Relaxed crystal structures

Ag2CdSiTeS3 (Cm), relaxed in r2SCAN:
{"group": "Cm", "cell": {"a": 8.228, "b": 7.926, "c": 7.142, "beta": 123.91}, "sites": [["Ag", "4b", 0, 0.2071, 0], ["Cd", "2a", 0.4711, 0, 0.4707], ["Si", "2a", 0.9534, 0, 0.4615], ["Te", "2a", 0.3202, 0, 0.7376], ["S", "2a", 0.8452, 0, 0.6713], ["S", "4b", 0.363, 0.283, 0.2457]]}
